Relaxed structures from a DFT study of CH3N(C)CHCH adsorbed on Al/Co-terminated CoAl(110)

They can include metastable forms and reference structures, such as a clean host or a free molecule. Learned potentials proposed many of the starting structures, and made any amorphous part.

A slab (Al32C4Co32H5N), relaxed in rev-vdW-DF2 with the first 32 atoms held:
74
Lattice="9.8332 0 0 -3.2777 9.2708 0 0 0 25" pbc="T T F"
Al 0 0 6
Co 2.458 0 6
Al 4.917 0 6
Co 7.375 0 6
Co -0.819 2.318 6
Al 1.639 2.318 6
Co 4.097 2.318 6
Al 6.555 2.318 6
Al -1.639 4.635 6
Co 0.819 4.635 6
Al 3.278 4.635 6
Co 5.736 4.635 6
Co -2.458 6.953 6
Al 0 6.953 6
Co 2.458 6.953 6
Al 4.917 6.953 6
Co 0.819 1.159 8.007
Al 3.278 1.159 8.007
Co 5.736 1.159 8.007
Al 8.194 1.159 8.007
Al 0 3.477 8.007
Co 2.458 3.477 8.007
Al 4.917 3.477 8.007
Co 7.375 3.477 8.007
Co -0.819 5.794 8.007
Al 1.639 5.794 8.007
Co 4.097 5.794 8.007
Al 6.555 5.794 8.007
Al -1.639 8.112 8.007
Co 0.819 8.112 8.007
Al 3.278 8.112 8.007
Co 5.736 8.112 8.007
Co 2.446 0.01 10.007
Al 4.906 0.004 10.011
Co -0.805 2.309 10.007
Al 1.639 2.318 10.034
Co 4.085 2.331 10.014
Al 6.565 2.312 10.009
Al -1.631 4.626 10.011
Co 0.837 4.628 10.013
Al 3.276 4.632 9.976
Co 5.724 4.643 10.005
Co 2.47 6.945 10.005
Al -0.008 6.96 10.009
Al 4.927 6.968 9.968
Co 7.355 6.957 10.02
Co 4.107 9.253 10.02
Al 6.553 9.267 10.052
Co 5.742 1.152 11.928
Co 7.403 3.454 11.94
Co -0.827 5.796 11.927
Co 0.789 8.13 11.94
Co 0.832 1.177 11.972
Co 2.554 3.611 12.046
Co 4.117 5.82 11.966
Co 5.659 8.001 12.05
Al 8.19 1.145 12.118
Al 3.294 1.189 12.142
Al 4.999 3.433 12.123
Al 0.024 3.501 12.142
Al 6.608 5.707 12.128
Al 1.571 5.858 12.121
Al -1.649 8.103 12.119
Al 3.179 8.131 12.129
C 3.335 4.722 13.271
C 4.828 6.837 13.493
H 5.491 7.774 13.754
N 3.608 5.116 14.549
C 4.407 6.246 14.671
H 2.482 3.567 15.355
C 3.094 4.4 15.719
H 4.643 6.579 15.685
H 3.926 4.009 16.322
H 2.476 5.071 16.334

A slab (Al32C4Co32H5N), relaxed in rev-vdW-DF2 with the first 32 atoms held:
74
Lattice="9.8332 0 0 -3.2777 9.2708 0 0 0 25" pbc="T T F"
Al 0 0 6
Co 2.458 0 6
Al 4.917 0 6
Co 7.375 0 6
Co -0.819 2.318 6
Al 1.639 2.318 6
Co 4.097 2.318 6
Al 6.555 2.318 6
Al -1.639 4.635 6
Co 0.819 4.635 6
Al 3.278 4.635 6
Co 5.736 4.635 6
Co -2.458 6.953 6
Al 0 6.953 6
Co 2.458 6.953 6
Al 4.917 6.953 6
Co 0.819 1.159 8.007
Al 3.278 1.159 8.007
Co 5.736 1.159 8.007
Al 8.194 1.159 8.007
Al 0 3.477 8.007
Co 2.458 3.477 8.007
Al 4.917 3.477 8.007
Co 7.375 3.477 8.007
Co -0.819 5.794 8.007
Al 1.639 5.794 8.007
Co 4.097 5.794 8.007
Al 6.555 5.794 8.007
Al -1.639 8.112 8.007
Co 0.819 8.112 8.007
Al 3.278 8.112 8.007
Co 5.736 8.112 8.007
Al 4.905 0.008 10.023
Co 7.384 0.006 10.015
Al 1.641 2.316 10.016
Co 4.097 2.325 9.998
Al 6.551 2.308 10.011
Co 9.002 2.32 10.017
Al -1.622 4.624 9.977
Co 0.813 4.646 10.017
Al 3.28 4.645 10.046
Co 5.741 4.619 9.985
Co 2.456 6.943 10.015
Co -2.441 6.954 9.985
Al 0.008 6.96 10.011
Al 4.896 6.968 10.015
Co -0.827 9.269 9.998
Al 6.547 9.265 10.046
Al 6.487 5.843 11.89
Co 0.821 1.165 11.953
Co 5.734 1.205 11.954
Co 2.453 3.473 11.953
Co 7.398 3.572 12.011
Co -0.902 5.742 12.01
Co 4.107 5.87 12.05
Co 0.775 8.099 11.954
Co 5.668 8.079 12.049
Al 3.276 1.16 12.133
Al 0.048 3.443 12.135
Al 4.898 3.495 12.116
Al -1.663 8.124 12.116
Al 3.187 8.176 12.061
Al 8.198 1.18 12.157
Al 1.62 5.784 12.157
C 7.866 4.869 13.225
C 5.485 6.554 13.604
H 4.691 7.117 14.106
N 7.38 5.215 14.489
C 6.278 5.995 14.63
H 8.073 3.593 15.632
H -0.683 5.024 15.603
C 8.104 4.692 15.651
H 6.018 6.184 15.677
H 7.635 5.063 16.569
